Relaxed surfaces of DyIrIn (P-62m)

Miller indices refer to the conventional cell with roughly a = 7.4 Å, c = 4.0 Å. A slab's termination, or an adsorbate's site, needn't be the most stable one. Unless it was free, the lattice is the bulk crystal's, which may come from another functional.

A (11-20) slab (9 Dy, 9 In and 9 Ir atoms), relaxed in RPBE with the first 13 atoms held:
27
Lattice="4.0105 0 0 0 13.1017 0 0 0 25.8147" pbc="T T F"
In 2.005 0 6.368
Dy 0 2.822 7.061
Dy 0 10.279 7.061
Dy 0 6.551 7.733
Ir 0 0 8.265
Ir 2.005 4.36 8.336
Ir 2.005 8.742 8.336
In 2.005 1.663 9.348
In 2.005 11.439 9.348
In 2.005 6.551 10.202
Dy 0 3.895 10.609
Dy 0 9.206 10.609
Dy 0 0 11.427
Ir 2.005 2.156 12.144
Ir 0 6.551 12.129
Ir 2.005 10.946 12.144
In 2.005 4.882 13.092
In 2.005 8.22 13.092
In 2.005 0 14.019
Dy 0 2.715 14.422
Dy 0 10.387 14.422
Dy 0 6.551 15.286
Ir 2.005 4.309 15.734
Ir 2.005 8.792 15.734
Ir 0 0 15.965
In 2.005 1.737 16.942
In 2.005 11.365 16.942

A (11-20) slab with C added as an adsorbate (1 C, 18 Dy, 18 In and 18 Ir atoms), relaxed in RPBE with the first 26 atoms held:
55
Lattice="8.021 0 0 0 13.1017 0 0 0 25.8147" pbc="T T F"
In 2.005 0 6.368
In 6.016 0 6.368
Dy 0 2.822 7.061
Dy 4.011 2.822 7.061
Dy 0 10.279 7.061
Dy 4.011 10.279 7.061
Dy 0 6.551 7.733
Dy 4.011 6.551 7.733
Ir 0 0 8.265
Ir 4.011 0 8.265
Ir 2.005 4.36 8.336
Ir 6.016 4.36 8.336
Ir 2.005 8.742 8.336
Ir 6.016 8.742 8.336
In 2.005 1.663 9.348
In 6.016 1.663 9.348
In 2.005 11.439 9.348
In 6.016 11.439 9.348
In 2.005 6.551 10.202
In 6.016 6.551 10.202
Dy 0 3.895 10.609
Dy 4.011 3.895 10.609
Dy 0 9.206 10.609
Dy 4.011 9.206 10.609
Dy 0 0 11.427
Dy 4.011 0 11.427
Ir 4.011 6.531 12.148
Ir 2.007 10.943 12.12
Ir 6.014 10.943 12.12
Ir 2.018 2.166 12.158
Ir 6.003 2.166 12.158
Ir 0 6.551 12.164
In 2.023 8.237 13.059
In 5.998 8.237 13.059
In 2.006 4.878 13.195
In 6.015 4.878 13.195
In 2.004 13.062 13.999
In 6.017 13.062 13.999
Dy 0 2.563 14.336
Dy 4.011 2.569 14.33
Dy 0 10.423 14.349
Dy 4.011 10.436 14.361
Dy 4.011 6.723 15.286
Dy 0 6.85 15.277
Ir 2.042 8.872 15.715
Ir 5.979 8.872 15.715
Ir 1.814 4.283 15.934
Ir 6.207 4.283 15.934
Ir 0 13.093 15.936
Ir 4.011 13.095 15.95
C 0 4.442 16.261
In 2.003 1.681 16.96
In 6.018 1.681 16.96
In 1.995 11.403 16.962
In 6.026 11.403 16.962

A (11-20) slab with C added as an adsorbate (1 C, 18 Dy, 18 In and 18 Ir atoms), relaxed in RPBE with the first 28 atoms held:
55
Lattice="8.021 0 0 0 13.1017 0 0 0 25.8147" pbc="T T F"
In 2.005 1.731 6.368
In 6.016 1.731 6.368
In 2.005 11.371 6.368
In 6.016 11.371 6.368
Ir 0 0 7.357
Ir 4.011 0 7.357
Ir 2.005 4.305 7.564
Ir 6.016 4.305 7.564
Ir 2.005 8.796 7.564
Ir 6.016 8.796 7.564
Dy 0 6.551 8.017
Dy 4.011 6.551 8.017
Dy 0 2.713 8.882
Dy 4.011 2.713 8.882
Dy 0 10.389 8.882
Dy 4.011 10.389 8.882
In 2.005 0 9.307
In 6.016 0 9.307
In 2.005 4.87 10.202
In 6.016 4.87 10.202
In 2.005 8.231 10.202
In 6.016 8.231 10.202
Ir 2.005 2.184 11.172
Ir 6.016 2.184 11.172
Ir 0 6.551 11.172
Ir 4.011 6.551 11.172
Ir 2.005 10.918 11.172
Ir 6.016 10.918 11.172
Dy 0 0.027 11.907
Dy 4.011 0.014 11.898
Dy 0 3.862 12.618
Dy 4.011 3.882 12.694
Dy 0 9.235 12.678
Dy 4.011 9.226 12.664
In 2.004 6.538 13.137
In 6.017 6.538 13.137
In 2.008 1.692 13.988
In 6.013 1.692 13.988
In 2.006 11.448 13.952
In 6.015 11.448 13.952
Ir 2.07 8.788 14.967
Ir 5.951 8.788 14.967
Ir 0 13.098 15.018
Ir 4.011 13.088 14.955
Ir 1.912 4.343 15.068
Ir 6.109 4.343 15.068
C 0 4.525 15.282
Dy 4.011 6.549 15.604
Dy 0 6.926 15.646
Dy 0 10.411 16.234
Dy 4.011 2.763 16.304
Dy 4.011 10.344 16.3
Dy 0 2.411 16.505
In 2.093 13.06 16.977
In 5.928 13.06 16.977
